Relaxed structures: amorphous SiO2/HfO2 with an oxide layer of 50% Al and 50% Be

Each slab has the added oxide between SiO2 below and HfO2 above. Learned potentials melted, quenched and relaxed it. DFT then relaxed only its middle, for up to 12 steps.

A slab (Al4Be4Hf24O106Si24), relaxed in r2SCAN:
162
Lattice="10.5 0 0 0 10.5 0 0 0 28" pbc="T T F"
O 7.549 8.555 5.271
O 10.416 8.448 5.408
O 9.002 6.321 5.453
O 5.518 10.246 5.616
O 6.22 2.295 5.803
Si 8.935 7.883 5.812
O 3.552 1.296 5.913
O 8.865 1.651 5.996
O 2.268 9.375 6.024
O 0.997 1.225 6.141
O 2.024 6.709 6.065
O 0.493 4.634 6.211
Si 5.123 1.172 6.293
O 8.237 4.099 6.262
Si 1.264 8.144 6.312
Si 6.49 9.203 6.35
Si 2.34 0.419 6.547
Si 7.66 2.62 6.515
Si 9.44 5.14 6.481
Si 1.809 5.321 6.931
Si 10.136 1.412 6.966
O 3.163 4.462 7.234
O 5.609 8.139 7.206
O 8.773 8.165 7.421
O 7.305 10.165 7.399
O 9.89 0.076 7.844
O 5.156 1.197 7.931
O 0.75 8.021 7.861
O 10.246 2.674 7.995
O 9.471 5.821 7.958
O 7.465 2.416 8.119
Si 8.641 9.618 8.123
O 2.434 0.303 8.157
O 1.423 5.681 8.485
O 5.323 3.706 8.631
Si 4.047 4.688 8.626
O 4.529 6.225 8.637
Si 0.167 6.698 8.657
Si 5.025 7.752 8.682
Si 6.013 2.256 8.828
O 3.753 8.69 9.098
Si 2.83 9.968 9.49
Si 0.013 2.636 9.614
O 8.527 9.424 9.687
O 6.139 7.938 9.87
O 3.219 4.319 9.979
O 1.031 1.506 10.101
O 0.554 4.066 10.119
O 10.078 7.186 10.055
O 5.97 1.69 10.346
O 9.078 2.443 10.374
Si 9.45 8.536 10.717
Si 1.895 4.535 10.9
O 0.142 9.454 11.15
Al 1.074 0.353 11.42
Si 6.638 8.272 11.373
O 1.753 5.989 11.526
O 8.227 8.076 11.681
Si 6.171 1.052 11.828
O 6.2 9.887 11.814
Si 9.033 2.21 11.956
O 1.911 3.537 12.221
O 7.662 1.424 12.325
O 10.293 1.311 12.43
O 5.885 7.587 12.598
Be 1.079 6.511 12.735
O 5.097 1.497 12.937
O 9.086 3.502 12.897
O 1.869 0.34 13.081
O 0.512 7.809 13.179
Be 0.811 1.396 13.565
Al 5.76 8.899 13.696
Si 1.795 3.879 13.79
O 0.837 5.284 14.025
O 6.258 3.759 14.093
O 4.28 9.322 14.233
O 3.296 4.041 14.339
Al 2.862 10.176 14.394
O 1.092 2.601 14.524
Si 0.253 8.588 14.538
Hf 4.677 2.663 14.572
Hf 8.043 3.418 14.57
O 9.757 9.83 14.602
O 7.12 9.244 14.813
O 8.629 5.4 14.892
Be 8.335 10.382 14.883
O 7.86 1.422 15.146
Si 10.176 5.742 15.196
O 3.241 1.194 15.309
O 1.704 9.006 15.294
O 10.314 7.334 15.576
O 5.32 2.959 16.518
O 10.457 5.039 16.608
Hf 1.82 1.961 16.654
O 10.283 2.078 16.671
O 7.934 3.606 16.742
O 5.844 6.989 16.698
O 5.876 0.094 16.794
Hf 6.965 8.783 16.821
O 2.495 3.795 17.122
Al 1.782 8.72 17.124
O 1.393 0.015 17.195
Hf 7.26 1.632 17.159
Hf 7.37 5.546 17.244
O 3.684 8.9 17.176
O 8.415 10.228 17.159
O 1.888 6.927 17.357
O 8.365 7.369 17.368
Be 2.134 5.295 17.783
Hf 10.255 6.752 18.121
Hf 10.11 0.321 18.18
O 3.364 1.637 18.15
Hf 4.327 3.468 18.219
Hf 9.853 3.494 18.19
Hf 4.585 0.101 18.32
Hf 4.482 7.069 18.255
O 0.377 8.719 18.442
O 3.544 5.377 18.528
O 8.641 1.853 18.63
O 5.989 5.225 18.635
O 8.784 5.252 18.609
O 3.261 8.871 18.633
O 5.927 8.756 18.686
O 5.879 1.778 18.758
O 0.791 1.97 18.798
O 0.862 5.108 18.799
O 4.821 0.021 20.365
O 10.072 0.02 20.356
O 4.816 3.525 20.367
O 10.068 3.528 20.357
O 4.817 7.021 20.366
O 10.069 7.02 20.356
O 2.099 0.017 20.555
O 7.346 0.019 20.557
O 2.096 3.516 20.558
O 7.343 3.52 20.562
O 2.096 7.016 20.561
O 7.345 7.019 20.562
Hf 0.986 1.766 20.84
Hf 0.983 5.267 20.843
Hf 0.986 8.765 20.841
Hf 6.234 8.77 20.85
Hf 6.233 1.769 20.85
Hf 6.231 5.27 20.852
Hf 3.568 0.015 21.948
Hf 8.822 0.018 21.942
Hf 8.821 3.519 21.944
Hf 8.822 7.018 21.945
Hf 3.567 3.515 21.951
Hf 3.568 7.015 21.951
O 4.864 1.769 22.322
O 10.116 1.771 22.31
O 4.862 5.27 22.325
O 10.114 5.272 22.318
O 4.864 8.768 22.322
O 10.116 8.768 22.313
O 2.422 1.764 22.372
O 7.677 1.768 22.372
O 2.421 5.264 22.373
O 7.674 5.269 22.375
O 2.422 8.767 22.372
O 7.676 8.771 22.373

A slab (Al4Be4Hf24O106Si24), relaxed in r2SCAN:
162
Lattice="10.5 0 0 0 10.5 0 0 0 28" pbc="T T F"
O 5.884 4.93 5.212
O 6.747 2.186 5.298
O 7.482 9.965 5.364
O 4.007 6.961 5.496
O 6.456 7.503 5.51
O 4.28 2.982 5.661
O 2.08 8.963 5.704
O 2.395 1.121 5.78
O 1.597 6.34 5.833
Si 5.82 3.424 5.868
O 1.711 3.65 5.864
Si 5.43 6.338 5.939
Si 7.099 0.85 6.165
Si 2.645 7.499 6.186
O 8.898 7.745 6.223
Si 7.484 8.54 6.176
Si 2.865 2.581 6.301
O 9.919 5.189 6.283
Si 1.023 4.974 6.475
Si 1.762 10.338 6.535
O 0.201 0.15 6.864
O 5.765 0.5 7.064
Si 9.241 6.435 7.113
O 8.332 1.097 7.184
O 6.34 3.605 7.409
O 5.428 6.012 7.554
O 7.07 8.876 7.724
O 7.943 5.783 7.804
O 2.886 7.628 7.79
O 3.097 2.569 7.9
Si 9.657 0.679 7.995
O 2.472 10.2 7.978
O 1.308 4.886 8.077
Si 6.574 5.019 8.191
O 10.321 6.966 8.234
Si 6.027 9.979 8.315
Si 3.154 8.936 8.712
O 10.076 2.051 8.789
O 4.735 9.194 8.842
O 9.382 9.944 9.002
Si 0.486 5.772 9.188
O 6.609 0.358 9.469
Si 2.977 2.449 9.503
O 9.974 4.599 9.741
O 6.613 5.011 9.817
Si 0.009 3.066 9.993
O 2.992 0.943 10.099
O 1.623 3.121 10.07
O 4.288 3.048 10.22
O 2.514 8.909 10.21
O 7.478 2.682 10.401
O 1.276 6.403 10.466
Si 9.596 9.967 10.605
O 0.55 0.186 10.758
Si 7.055 1.154 10.75
Si 2.118 10.345 10.867
Si 6.983 4.086 11.086
O 8.365 0.336 11.239
O 9.653 8.61 11.439
O 10.011 2.629 11.474
O 5.773 1.313 11.725
Si 4.753 2.636 11.755
O 5.729 3.896 12.079
Si 1.443 6.407 12.085
O 8.185 4.368 12.189
O 2.462 10.483 12.447
O 2.927 5.934 12.595
Si 9.046 3.051 12.694
O 3.563 2.443 12.758
O 0.289 5.638 12.826
O 1.726 7.91 13.039
Be 2.464 1.511 13.066
Al 9.332 8.726 13.146
O 8.32 1.73 13.369
O 7.68 9.231 13.607
O 8.917 7.125 13.763
Al 1.626 9.644 13.805
Si 3.003 6.987 13.864
O 1.341 1.564 14.048
O 9.806 3.54 14.047
O 10.385 9.9 13.963
Al 7.3 0.403 14.108
Al 9.588 5.466 14.094
O 4.351 7.757 14.092
Be 7.559 7.75 14.151
O 5.596 0.432 14.362
Hf 10.136 1.459 14.879
O 6.622 7.115 15.129
O 2.305 6.474 15.201
Be 5.322 7.885 15.232
O 2.656 9.749 15.159
O 8.298 0.464 15.636
Hf 4.291 0.173 15.749
O 8.906 5.368 15.697
O 5.27 8.857 16.512
O 3.436 1.803 16.61
O 0.416 1.682 16.697
Hf 7.494 6.143 16.721
O 0.267 7.86 16.89
O 5.849 0.932 17.003
O 0.73 4.637 17.024
O 6.157 4.752 16.958
Hf 1.732 6.484 17.11
Hf 7.332 10.061 17.222
O 7.928 8.162 17.273
Hf 2.215 3.185 17.4
O 3.249 5.002 17.454
O 2.881 7.894 18.067
O 8.933 2.875 18.413
Be 2.269 9.36 18.392
O 3.58 10.181 18.436
O 8.9 10.197 18.428
Hf 10.099 1.317 18.534
Hf 4.976 4.608 18.495
O 8.694 6.142 18.457
Hf 9.715 8.083 18.467
Hf 4.786 8.371 18.534
Hf 4.737 1.406 18.59
Hf 9.935 4.588 18.581
O 3.539 2.989 18.878
O 5.682 6.561 18.884
O 0.948 2.917 19.03
O 0.717 6.413 19.034
O 0.917 9.846 18.956
O 6.133 9.886 19.015
O 6.05 2.937 19.078
O 4.889 1.212 20.668
O 10.137 1.214 20.666
O 4.884 4.701 20.67
O 10.133 4.702 20.676
O 4.887 8.202 20.663
O 10.136 8.2 20.665
O 2.162 1.204 20.857
O 7.412 1.208 20.864
O 2.158 4.7 20.87
O 7.409 4.705 20.873
O 2.158 8.198 20.854
O 7.409 8.206 20.861
Hf 1.046 9.952 21.143
Hf 1.042 2.951 21.156
Hf 6.294 2.955 21.158
Hf 1.042 6.449 21.155
Hf 6.294 6.454 21.152
Hf 6.296 9.956 21.151
Hf 3.628 1.201 22.247
Hf 3.627 8.199 22.242
Hf 8.878 8.204 22.248
Hf 8.881 1.205 22.25
Hf 3.629 4.699 22.253
Hf 8.878 4.704 22.259
O 4.918 2.953 22.627
O 10.17 2.951 22.629
O 4.917 6.453 22.619
O 10.168 6.456 22.627
O 4.917 9.952 22.615
O 10.17 9.956 22.61
O 2.478 2.947 22.682
O 7.73 2.954 22.686
O 2.479 6.454 22.678
O 7.728 6.459 22.681
O 2.479 9.949 22.668
O 7.731 9.955 22.679

A slab (Al4Be4Hf24O106Si24), relaxed in r2SCAN:
162
Lattice="10.5 0 0 0 10.5 0 0 0 28" pbc="T T F"
O 0.84 8.941 5.243
O 9.098 7.178 5.485
O 3.725 9.862 5.506
O 5.346 7.885 5.562
O 8.989 4.465 5.747
O 6.382 10.398 5.697
O 1.665 0.791 5.81
O 8.192 1.866 5.902
O 4.191 5.452 5.938
Si 2.143 9.735 5.947
O 2.261 3.598 5.974
O 6.791 5.821 5.963
Si 9.937 8.491 6.022
Si 5.168 9.394 6.13
O 8.937 9.77 6.111
Si 8.383 5.905 6.232
Si 7.77 0.373 6.41
Si 5.375 6.476 6.36
Si 1.586 2.216 6.572
Si 9.028 3.075 6.599
O 0.037 2.566 6.778
Si 2.922 4.879 6.766
O 1.899 6.135 7.005
O 2.336 8.826 7.308
O 10.449 7.977 7.476
Si 1.474 7.513 7.785
O 5.347 9.317 7.758
O 8.534 5.994 7.857
O 7.542 0.557 8.006
O 2.355 1.893 7.958
O 5.153 6.781 7.957
O 8.458 3.424 8.097
O 3.437 4.273 8.197
Si 5.214 8.133 8.873
Si 2.932 2.97 9.012
Si 8.52 4.809 8.967
O 1.733 7.24 9.351
Si 8.314 0.529 9.471
O 9.948 0.584 9.535
O 9.96 5.016 9.657
O 6.45 7.784 9.815
O 3.966 8.46 9.828
O 1.736 3.697 9.91
O 1.624 9.756 9.916
O 3.857 2.183 10.04
O 7.374 5.021 10.101
O 7.873 1.834 10.338
Si 2.415 8.407 10.272
O 7.795 9.799 10.395
Si 0.578 0.207 10.695
Si 0.566 4.449 10.676
Si 7.019 8.568 11.085
O 1.488 1.299 11.442
Al 3.188 1.808 11.625
O 10.233 3.356 11.553
Si 6.992 4.802 11.631
Si 7.39 1.994 11.847
O 6.478 3.31 11.847
O 0.935 5.564 11.783
O 2.238 8.091 11.828
O 10.146 9.831 11.764
O 7.921 7.535 11.923
O 5.768 8.977 12.055
O 5.711 5.505 12.326
O 6.516 0.839 12.4
O 3.648 3.383 12.408
O 3.949 0.496 12.577
O 8.414 4.991 12.635
Al 1.899 6.649 12.665
Si 5.366 10.336 12.826
Si 9.473 3.592 12.921
O 8.488 2.324 13.007
Si 4.412 4.641 12.955
O 3.448 5.95 13.162
Al 8.611 6.776 13.263
Si 9.857 9.615 13.322
O 9.781 7.991 13.882
O 8.495 10.177 13.91
O 0.654 10.244 14.061
O 10.334 3.766 14.236
O 1.649 7.045 14.394
O 5.777 10.129 14.456
O 4.688 4.426 14.591
O 3.698 8.578 14.709
O 8.007 6.427 14.887
O 2.248 2.358 14.96
Be 0.683 2.76 14.956
Hf 1.641 8.944 15.078
Hf 3.606 6.599 15.172
Al 7.431 10.353 15.22
Be 4.753 9.431 15.381
Be 6.779 5.69 15.515
Hf 3.534 3.456 15.947
O 5.52 6.521 16.033
Be 1.828 1.341 16.131
O 2.436 5.098 16.092
O 7.479 1.215 16.287
O 0.284 1.928 16.253
Hf 9.217 7.481 16.263
O 6.862 4.454 16.446
O 2.278 10.396 16.391
O 7.839 9.049 16.516
O 0.276 8.695 16.584
O 5.121 9.503 16.827
O 4.961 2.475 17.032
O 2.76 7.601 16.958
O 10.463 6.016 17.197
Hf 7.042 2.722 17.411
O 2.431 2.431 17.574
O 8.086 6.525 17.738
Hf 5.81 5.792 17.953
Hf 2.056 5.969 17.991
Hf 6.495 9.418 18.042
Hf 0.38 2.337 18.137
O 9.002 3.363 18.082
O 3.944 5.166 18.08
Hf 1.97 9.366 18.163
Hf 9.32 5.273 18.633
O 3.519 0.07 18.708
Hf 4.079 1.826 18.74
O 0.769 0.486 18.813
O 6.148 0.829 18.809
O 5.988 7.621 18.837
O 6.322 4.045 18.905
O 0.838 4.256 18.853
O 1.203 7.583 18.942
O 2.418 2.3 20.485
O 7.666 2.311 20.477
O 2.42 5.806 20.483
O 7.67 5.797 20.476
O 2.416 9.302 20.484
O 7.664 9.299 20.476
O 5.14 2.304 20.671
O 10.392 2.304 20.671
O 5.143 5.802 20.669
O 10.395 5.805 20.676
O 5.138 9.304 20.672
O 10.39 9.304 20.67
Hf 1.009 0.553 20.967
Hf 6.256 0.554 20.959
Hf 1.012 4.053 20.967
Hf 6.263 4.053 20.962
Hf 1.011 7.554 20.969
Hf 6.258 7.553 20.959
Hf 3.677 2.301 22.067
Hf 8.924 2.303 22.061
Hf 3.68 5.801 22.065
Hf 8.924 5.801 22.063
Hf 3.674 9.302 22.068
Hf 8.922 9.302 22.06
O 2.383 0.552 22.439
O 7.633 0.554 22.425
O 2.388 4.055 22.437
O 7.635 4.055 22.438
O 2.386 7.555 22.44
O 7.634 7.55 22.428
O 4.826 0.553 22.491
O 10.073 0.553 22.489
O 4.83 4.052 22.489
O 10.077 4.051 22.491
O 4.828 7.552 22.488
O 10.075 7.554 22.492

A slab (Al4Be4Hf24O106Si24), relaxed in r2SCAN:
162
Lattice="10.5 0 0 0 10.5 0 0 0 28" pbc="T T F"
O 9.739 0.756 5.293
O 1.187 9.284 5.423
O 9.006 8.667 5.621
O 8.738 3.546 5.72
O 8.251 6.157 5.705
Si 10.173 9.781 5.879
O 3.973 8.956 6.022
O 6.047 0.08 6.138
O 2.245 6.961 6.08
Si 9.345 2.083 6.204
O 5.645 2.652 6.23
O 3.972 4.904 6.229
O 6.487 8.022 6.291
Si 2.411 8.58 6.295
Si 8.047 7.609 6.418
Si 8.325 4.835 6.642
O 3.032 2.526 6.748
Si 5.438 9.182 6.698
Si 6.451 1.424 6.942
O 0.265 2.458 6.87
Si 4.377 3.445 6.861
Si 2.793 5.747 7.008
O 8.058 1.578 7.064
Si 1.647 2.975 7.502
O 1.712 4.614 7.48
O 6.914 4.845 7.489
O 10.213 9.863 7.5
O 9.506 5.06 7.754
O 2.159 9.079 7.831
O 8.411 7.379 8.027
O 3.34 6.514 8.321
O 5.422 9.258 8.341
O 4.755 3.789 8.422
O 0.404 7.352 8.424
Si 0.667 8.96 8.444
O 5.941 1.275 8.475
Si 9.608 6.411 8.653
O 1.731 2.239 8.931
Si 6.05 4.673 8.87
Si 5.547 10.497 9.42
O 5.499 6.035 9.579
Si 3.942 6.496 9.809
O 7.08 3.986 9.902
O 0.457 9.368 9.969
O 0.013 3.619 10.112
O 9.494 6.069 10.212
O 4.176 10.477 10.298
Si 1.166 2.513 10.403
O 3.611 7.959 10.366
O 6.649 0.021 10.66
O 3.265 5.454 10.843
O 0.531 1.203 11.065
Si 10.084 4.837 11.071
Si 3.658 9.276 11.299
O 2.256 3.142 11.421
Si 0.674 10.118 11.368
Si 7.399 3.873 11.472
O 7.284 2.326 11.819
Si 2.372 4.685 11.941
O 2.204 9.808 11.857
O 8.889 4.271 11.975
O 0.843 5.272 11.961
Si 6.707 0.855 12.058
O 6.482 4.909 12.299
O 4.563 8.859 12.545
O 10.055 9.733 12.471
O 5.372 1.016 12.974
O 8.127 6.955 13.034
O 7.619 0.19 13.254
O 2.973 4.74 13.424
Si 7.075 5.851 13.494
O 1.098 7.598 13.475
Al 9.367 0.259 13.822
Hf 9.774 7.735 13.909
O 0.474 1.264 13.982
Be 1.991 0.696 14.092
Al 4.869 8.1 14.069
O 5.705 6.486 14.163
Be 6.232 0.142 14.273
Al 4.703 2.051 14.318
Be 2.197 8.213 14.264
O 3.057 1.675 14.391
O 5.401 3.706 14.538
O 7.739 4.893 14.664
O 3.408 7.301 14.666
O 2.121 9.736 14.803
O 9.289 9.364 14.945
Hf 4.025 5.263 14.973
O 5.687 9.342 14.963
Be 6.791 3.778 15.206
O 5.857 1.219 15.429
O 8.955 1.277 15.402
Al -0.001 2.134 15.426
O 9.769 6.506 15.461
O 10.324 3.648 16.359
O 3.65 3.813 16.42
O 7.395 3.558 16.606
Hf 8.863 5.214 16.567
O 3.827 8.964 16.822
Hf 2.139 10.136 16.768
Hf 9.198 10.263 16.82
O 0.746 1.269 16.87
O 0.365 9.068 16.901
Hf 5.395 10.323 16.874
O 4.43 6.16 16.954
O 7.366 9.461 16.972
O 7.028 6.159 17.133
O 3.523 0.992 17.298
Si 5.666 5.659 17.86
Hf 3.872 2.805 18.017
O 5.776 1.543 18.148
O 9.202 6.691 18.092
O 8.998 1.416 18.183
Hf 0.184 2.788 18.24
Hf 7.398 2.59 18.306
O 2.015 6.678 18.297
Hf 3.725 7.708 18.359
Hf 0.378 7.752 18.386
Hf 7.394 7.959 18.354
O 5.591 4.181 18.596
O 2.033 3.461 18.699
O 9.096 4.029 18.699
O 5.598 9.232 18.733
O 2.119 9.249 18.762
O 9.091 9.175 18.795
O 5.593 6.76 19.035
O 0.313 2.845 20.405
O 3.838 2.846 20.408
O 7.326 2.843 20.411
O 0.328 8.096 20.403
O 3.848 8.098 20.401
O 7.338 8.095 20.406
O 0.329 0.123 20.596
O 3.833 0.125 20.594
O 7.332 0.125 20.603
O 0.33 5.371 20.603
O 3.836 5.372 20.604
O 7.332 5.374 20.609
Hf 2.081 4.265 20.888
Hf 5.584 4.26 20.897
Hf 9.078 4.259 20.894
Hf 2.082 9.514 20.881
Hf 5.584 9.51 20.884
Hf 9.08 9.509 20.887
Hf 0.325 1.597 21.988
Hf 3.83 1.595 21.989
Hf 7.328 1.597 21.996
Hf 0.334 6.848 21.989
Hf 3.839 6.851 21.988
Hf 7.336 6.85 21.995
O 2.079 0.456 22.406
O 5.575 0.45 22.412
O 9.081 0.45 22.414
O 2.072 2.895 22.355
O 5.578 2.893 22.373
O 9.071 2.893 22.372
O 2.085 5.709 22.412
O 5.583 5.705 22.42
O 9.087 5.703 22.418
O 2.089 8.148 22.352
O 5.589 8.147 22.364
O 9.085 8.146 22.366

A slab (Al4Be4Hf24O106Si24), relaxed in r2SCAN:
162
Lattice="10.5 0 0 0 10.5 0 0 0 28" pbc="T T F"
O 8.508 2.124 5.309
O 8 7.351 5.32
O 0.157 7.94 5.277
O 2.84 7.321 5.36
O 0.565 1.267 5.464
O 5.884 2.443 5.549
O 5.411 6.386 5.524
O 2.162 9.77 5.474
O 3.276 1.653 5.68
O 7.429 4.682 5.678
O 9.048 9.944 5.675
Si 9.534 1 5.942
Si 1.643 8.293 5.857
Si 9.2 8.319 5.926
Si 7.337 3.072 5.983
Si 6.974 6.236 5.996
Si 1.981 0.748 6.089
Si 3.934 6.487 6.219
O 3.195 5.057 6.444
Si 4.66 1.943 6.499
O 4.979 0.571 7.314
O 9.583 1.3 7.546
O 9.196 7.953 7.529
O 1.437 8.235 7.454
O 7.467 2.858 7.591
O 4.41 3.12 7.588
O 7.012 6.582 7.597
O 1.915 0.639 7.735
Si 3.121 4.091 7.732
O 4.149 7.168 7.66
O 1.792 3.168 7.864
O 7.395 0.229 8.161
Si 8.22 1.629 8.349
Si 5.835 0.018 8.568
Si 8.152 7.243 8.557
Si 1.863 1.843 8.826
O 5.415 9.009 8.837
Si 4.226 7.958 9.035
O 3.403 4.835 9.127
Si 1.388 8.24 9.055
O 8.927 6.088 9.377
O 2.896 8.8 9.392
O 1.417 6.757 9.735
O 7.691 8.32 9.654
O 3.142 1.776 9.757
O 0.176 8.983 9.757
O 5.539 0.867 9.933
O 8.704 1.594 9.934
O 0.662 2.188 9.861
O 4.52 6.905 10.251
Si 3.924 5.397 10.536
Si 4.19 1.148 10.774
Si 10.07 1.599 10.879
Si 8.914 5.8 10.961
Be 10.176 9.432 11.091
O 8.386 4.316 11.155
O 5.104 4.503 11.19
Si 1.382 6.46 11.342
Si 7.523 8.32 11.261
O 3.553 10.291 11.432
O 0.426 0.277 11.48
O 2.647 5.438 11.558
O 10.387 5.877 11.629
O 7.784 6.748 11.704
O 6.201 9.081 11.684
O 8.9 8.979 11.943
Be 4.693 9.217 11.948
O 4.357 2.147 12.017
Be 2.001 10.355 12.035
O 9.558 2.344 12.244
O 6.839 2.628 12.24
Si 5.373 3.36 12.324
O 1.625 7.721 12.325
Si 8.277 3.336 12.418
O 4.31 8.562 13.236
O 2.038 10.082 13.512
O 5.25 3.977 13.791
O 8.152 4.193 13.845
Al 9.001 8.594 13.806
Hf 2.529 8.004 14.183
O 10.045 9.869 14.193
Be 8.385 5.787 14.276
O 9.29 6.967 14.388
O 7.424 8.772 14.522
Si 0.961 10.327 14.729
Hf 5.533 9.155 14.77
Al 6.51 4.348 14.891
O 4.902 0.494 15.055
O 7.117 5.95 15.196
O 1.623 6.557 15.158
O 1.048 1.276 15.362
O 4.248 7.67 15.44
O 1.617 9.14 15.71
O 6.028 3.562 16.397
Hf 4.675 1.74 16.567
Hf 7.936 7.321 16.587
O 2.998 2.84 16.692
O 9.649 8.412 16.736
Hf 0.808 7.124 16.834
O 6.174 8.694 16.768
O 9.274 0.56 16.91
Al 0.295 1.518 16.887
O 9.643 2.909 17.021
O 6.526 1.181 17.268
O 9.312 5.953 17.262
Hf 4.644 7.207 17.352
O 2.69 7.733 17.525
Al 8.167 1.748 17.712
O 4.171 0.232 17.839
O 6.537 6.218 17.755
O 1.203 5.359 17.86
O 4.179 5.372 17.983
O 1.041 0.357 18.071
Hf 2.707 3.972 18.238
Hf 6.04 4.361 18.303
Hf 9.924 4.365 18.319
Hf 2.564 9.556 18.374
Hf 9.621 9.679 18.357
Hf 6.302 9.961 18.433
O 7.871 3.316 18.733
O 7.888 8.454 18.68
O 4.554 3.003 18.826
O 0.768 8.391 18.845
O 0.964 3.042 18.87
O 4.616 8.488 18.905
O 8.04 0.485 19.03
O 2.698 4.307 20.481
O 6.195 4.313 20.478
O 9.696 4.308 20.476
O 2.699 9.555 20.48
O 6.196 9.562 20.476
O 9.693 9.558 20.477
O 2.696 1.778 20.672
O 6.195 1.785 20.67
O 9.697 1.781 20.672
O 2.695 7.028 20.674
O 6.196 7.035 20.677
O 9.696 7.03 20.667
Hf 0.947 2.895 20.962
Hf 4.445 2.898 20.962
Hf 7.946 2.899 20.959
Hf 0.946 8.144 20.959
Hf 4.444 8.147 20.964
Hf 7.946 8.149 20.96
Hf 2.695 0.308 22.064
Hf 6.195 0.312 22.061
Hf 9.694 0.31 22.062
Hf 2.695 5.558 22.065
Hf 6.195 5.562 22.065
Hf 9.695 5.561 22.059
O 0.945 4.265 22.433
O 4.447 4.266 22.437
O 7.946 4.267 22.433
O 0.944 9.514 22.431
O 4.447 9.516 22.437
O 7.946 9.517 22.435
O 0.945 1.456 22.491
O 4.445 1.458 22.488
O 7.944 1.459 22.485
O 0.943 6.707 22.488
O 4.443 6.708 22.492
O 7.949 6.709 22.487

A slab (Al4Be4Hf24O106Si24), relaxed in r2SCAN:
162
Lattice="10.5 0 0 0 10.5 0 0 0 28" pbc="T T F"
O 2.934 7.616 5.051
O 2.021 5.082 5.204
O 2.283 10.496 5.419
O 10.009 3.853 5.57
O 4.697 5.555 5.609
Si 3.159 6.142 5.735
O 1.854 2.555 5.824
O 7.084 4.106 5.825
Si 2.674 8.983 5.933
Si 1.091 3.98 6.003
O 6.705 0.15 6.183
Si 2.622 1.268 6.403
O 4.266 1.364 6.39
Si 8.585 3.684 6.416
O 9.384 10.019 6.379
Si 6.032 5.204 6.499
O 4.204 9.258 6.51
Si 5.177 0.056 6.79
O 8.49 2.088 6.76
O 6.965 6.523 6.752
O 1.292 8.655 6.764
Si 8.154 0.487 6.91
O 9.471 7.399 6.983
Si 10.236 8.835 7.175
O 2.877 6.383 7.322
O 1.141 4.42 7.569
O 8.774 4.814 7.596
Si 8.352 6.4 7.615
O 2.164 1.002 7.962
O 5.543 4.683 7.972
Si 2.068 5.465 8.385
O 5.476 10.496 8.352
O 8.065 0.122 8.489
O 10.206 9.215 8.756
O 7.814 6.849 9.04
O 9.547 2.912 9.199
O 3.197 4.622 9.222
O 4.214 2.028 9.343
O 1.052 6.339 9.292
O 6.917 2.064 9.392
Si 5.58 1.159 9.496
Si 2.711 1.334 9.469
Si 4.822 4.862 9.454
Si 9.027 9.939 9.596
Be 0.389 3.279 9.707
Si 8.385 2.31 10.073
O 1.642 2.404 10.098
O 4.817 6.339 10.081
O 2.897 0.045 10.363
O 8.27 8.878 10.523
O 9.158 0.825 10.557
Si 8.076 7.265 10.561
O 5.552 4.011 10.656
Si 0.395 6.002 10.759
O 0.643 4.39 10.859
O 9.34 6.354 10.947
Be 4.115 9.911 10.931
O 5.573 0.459 11.005
O 4.838 8.672 10.962
O 8.01 3.207 11.365
Be 1.674 3.32 11.436
Si 5.245 7.23 11.373
O 6.852 6.977 11.538
O 0.082 9.475 11.693
Si 6.508 3.612 11.927
O 1.101 6.903 11.853
Al 9.575 0.289 12.324
Si 6.309 0.698 12.53
Si 0.977 8.413 12.494
O 7.846 0.303 12.687
O 5.97 2.268 12.672
O 2.57 8.65 12.717
O 2.075 2.973 12.78
O 4.594 6.956 12.842
O 0.121 1.274 13.232
O 6.562 4.617 13.156
Si 1.62 1.731 13.712
Si 3.448 7.695 13.733
O 5.487 10.468 13.724
O 2.733 0.601 13.772
O 0.23 8.305 13.943
Be 3.912 10.434 14.389
O 2.559 6.568 14.461
O 0.106 5.179 14.811
O 3.883 8.812 14.885
Hf 6.173 4.404 15.096
Hf 0.732 6.95 15.228
O 1.438 2.305 15.254
Al 6.155 0.049 15.441
O 5.1 6.033 15.406
O 7.542 6.028 15.469
Al 0.729 3.822 15.641
O 7.254 1.313 15.763
O 4.421 3.515 15.833
O 4.426 0.506 15.944
O 6.931 9.002 15.852
Al 6.346 7.271 15.993
O 7.425 3.85 16.603
O 1.995 4.29 16.824
O 9.857 7.317 16.781
O 2.041 7.547 16.791
O 9.958 3.731 16.935
Hf 3.718 5.54 16.91
Hf 3.488 2.11 17.044
Hf 3.516 9.26 17.04
O 9.581 0.405 17.099
Hf 8.394 2.111 17.142
Hf 8.51 5.5 17.241
O 4.755 7.476 17.206
O 2.198 0.323 17.323
Hf 8.726 9.045 17.38
O 7.384 7.248 17.582
O 4.885 4.627 18.075
O 5.166 9.852 18.106
Hf 0.822 4.052 18.592
Hf 1.043 7.412 18.57
O 10.471 9.119 18.567
Hf 0.57 0.6 18.656
O 7.476 1.581 18.72
O 4.559 1.943 18.703
O 2.077 2.395 18.74
O 2.384 5.741 18.795
O 10.155 5.769 18.834
Hf 5.908 8.02 18.805
O 2.824 8.733 18.939
O 7.62 9.475 18.945
O 7.668 5.004 19.05
O 10.026 2.356 19.063
Hf 5.889 0.663 19.698
Hf 5.829 4.38 19.869
O 4.943 6.425 19.888
O 7.317 7.457 20.271
O 1.746 0.32 20.434
O 5.273 9.011 20.436
O 9.757 0.295 20.558
O 1.381 4.176 20.559
O 1.6 7.435 20.574
Hf 2.957 2.183 20.696
O 6.572 2.727 20.66
Hf 8.563 2.041 20.848
O 4.005 4.002 20.849
Hf 8.596 5.863 20.814
O 9.643 7.654 20.812
Hf 2.9 5.796 20.874
Hf 3.188 9.22 20.883
O 4.184 0.644 21.121
O 9.252 3.959 21.053
O 7.256 0.457 21.217
Hf 8.259 9.163 21.219
O 6.687 5.376 21.593
Hf 5.814 7.24 21.672
O 3.818 7.387 21.934
Hf 0.564 0.393 22.147
Hf 0.388 4.008 22.253
Hf 0.503 7.546 22.273
O 1.776 2.225 22.359
O 9.772 2.043 22.541
O 1.857 9.271 22.513
O 1.769 5.651 22.582
O 9.793 5.834 22.594
O 7.089 8.367 22.624
O 9.83 9.304 22.698
